Relaxed structures: In0.25Ga0.75Sb/AlAs0.5Sb0.5 on GaAs0.25Sb0.75(001)

Each layer is strained to the substrate's lattice, and an alloy is one quasirandom cell.

Bulk In0.25Ga0.75Sb, strained in its (001) plane (12 Ga, 4 In and 16 Sb atoms), relaxed in r2SCAN+rVV10:
32
Lattice="8.4782 0 0 0 8.4782 0 0 0 12.8347" pbc="T T T"
Ga 4.295 4.26 0.775
Ga 8.413 4.268 0.764
Ga 4.315 8.453 0.785
In 8.422 8.455 0.781
Sb 2.11 4.242 2.219
Sb 2.217 8.476 2.315
Sb 6.356 4.257 2.435
Sb 6.282 8.468 2.532
In 2.129 2.148 4.026
Ga 6.343 2.145 4.048
In 2.13 6.331 4.03
Ga 6.343 6.338 4.047
Sb 4.317 2.132 5.716
Sb 8.396 2.122 5.697
Sb 4.331 6.344 5.697
Sb 8.382 6.356 5.678
Ga 4.282 4.25 7.246
Ga 8.425 4.252 7.248
Ga 4.286 8.464 7.245
Ga 8.429 8.465 7.246
Sb 2.128 4.317 8.725
Sb 2.12 8.397 8.743
Sb 6.356 0.002 8.869
Sb 6.339 4.237 8.85
In 2.145 2.129 10.413
Ga 6.335 2.133 10.408
Ga 2.146 6.343 10.393
Ga 6.342 6.345 10.4
Sb 8.47 6.28 11.913
Sb 8.375 2.206 12.009
Sb 4.261 6.359 12.004
Sb 4.344 2.114 12.099

Bulk AlAs0.5Sb0.5, strained in its (001) plane (AlAs0.5Sb0.5), relaxed in r2SCAN+rVV10:
{"group": "C2", "cell": {"a": 11.99, "b": 11.99, "c": 11.646, "beta": 90.0}, "sites": [["Al", "2a", 0, 0.2483, 0], ["Al", "2a", 0, 0.7645, 0], ["Al", "2b", 0, 0.2366, 0.5], ["Al", "2b", 0, 0.7499, 0.5], ["Al", "4c", 0.0055, 0.0069, 0.7601], ["Al", "4c", 0.0077, 0.4919, 0.7605], ["Al", "4c", 0.236, 0.2499, 0.7511], ["Al", "4c", 0.2419, 0.0072, 0.5102], ["Al", "4c", 0.2432, 0.994, 0.0081], ["Al", "4c", 0.2492, 0.2504, 0.2306], ["As", "4c", 0.1196, 0.1253, 0.6309], ["As", "4c", 0.1213, 0.1248, 0.1196], ["As", "4c", 0.1251, 0.8798, 0.8798], ["As", "4c", 0.1256, 0.3702, 0.8815], ["Sb", "4c", 0.1251, 0.3712, 0.3706], ["Sb", "4c", 0.1256, 0.8788, 0.3698], ["Sb", "4c", 0.1281, 0.6252, 0.1205], ["Sb", "4c", 0.1299, 0.6247, 0.6301]]}

A superlattice of the two layers (24 Al, 14 As, 17 Ga, 7 In and 34 Sb atoms), relaxed in r2SCAN:
96
Lattice="8.4782 0 0 0 8.4782 0 0 0 36.738" pbc="T T T"
In 8.407 0.01 0.715
Ga 8.43 4.226 0.673
Ga 4.324 0.095 0.789
Ga 4.28 4.142 0.752
Sb 2.094 4.216 2.189
Sb 2.197 0.02 2.278
Sb 6.374 4.209 2.375
Sb 6.298 0.032 2.515
In 2.101 2.144 4.018
In 2.131 6.332 3.973
Ga 6.341 6.326 3.971
Ga 6.365 2.155 4.058
Sb 4.335 6.342 5.649
Sb 8.377 6.352 5.63
Sb 4.309 2.136 5.691
Sb 8.396 2.125 5.717
Ga 4.281 4.257 7.223
Ga 8.427 4.268 7.238
Ga 8.425 8.448 7.231
Ga 4.284 8.459 7.218
Sb 2.131 4.321 8.712
Sb 2.12 8.392 8.729
Sb 6.337 4.243 8.839
Sb 6.35 8.476 8.855
In 2.139 2.13 10.405
Ga 6.333 2.132 10.401
Ga 2.145 6.341 10.385
Ga 6.34 6.348 10.397
Sb 8.471 6.282 11.915
Sb 8.373 2.208 12.015
Sb 4.256 6.356 11.997
Sb 4.339 2.118 12.1
Ga 4.295 4.268 13.617
Ga 8.404 4.273 13.614
Ga 4.302 8.446 13.613
In 8.438 8.454 13.627
Sb 2.111 4.252 15.067
Sb 2.227 8.47 15.181
Sb 6.346 4.273 15.296
Sb 6.273 8.451 15.347
Ga 6.319 2.12 16.857
In 2.152 2.16 16.877
In 2.133 6.322 16.908
Ga 6.335 6.364 16.924
Sb 8.375 2.102 18.483
Sb 4.338 2.128 18.58
Sb 4.327 6.355 18.603
Sb 8.383 6.373 18.559
Al 8.443 0.031 20.131
Al 8.345 4.207 20.067
Al 4.268 0.007 20.175
Al 4.382 4.236 20.152
As 2.097 0.027 21.488
As 6.377 0.017 21.543
Sb 2.097 4.223 21.53
As 6.394 4.219 21.588
Al 6.375 2.1 22.938
Al 6.447 6.373 22.872
Al 2.015 6.488 22.935
Al 2.11 2.001 23.003
As 4.269 2.068 24.315
As 8.456 2.081 24.325
As 8.446 6.402 24.333
Sb 4.255 6.388 24.375
Al 8.473 4.235 25.626
Al 8.381 0.011 25.736
Al 4.24 4.094 25.742
Al 4.356 0.125 25.854
As 6.41 0.052 27.244
Sb 2.09 0.039 27.262
Sb 2.078 4.19 27.265
Sb 6.396 4.207 27.266
Al 6.373 6.495 28.657
Al 6.479 2 28.78
Al 2.119 6.36 28.779
Al 1.984 2.107 28.903
Sb 4.269 2.07 30.283
As 8.43 2.068 30.318
Sb 4.286 6.413 30.29
Sb 8.443 6.39 30.307
Al 8.362 4.117 31.712
Al 8.472 0.103 31.842
Al 4.381 4.235 31.778
Al 4.239 0.011 31.946
As 6.393 0.032 33.244
Sb 2.119 4.213 33.175
As 6.387 4.199 33.207
As 2.082 0.042 33.267
Al 6.461 6.343 34.511
Al 6.355 2.126 34.625
Al 2.009 6.439 34.627
Al 2.136 2.057 34.732
As 8.443 2.199 35.97
As 8.43 6.28 35.981
Sb 4.281 6.374 36.038
As 4.287 2.102 36.055
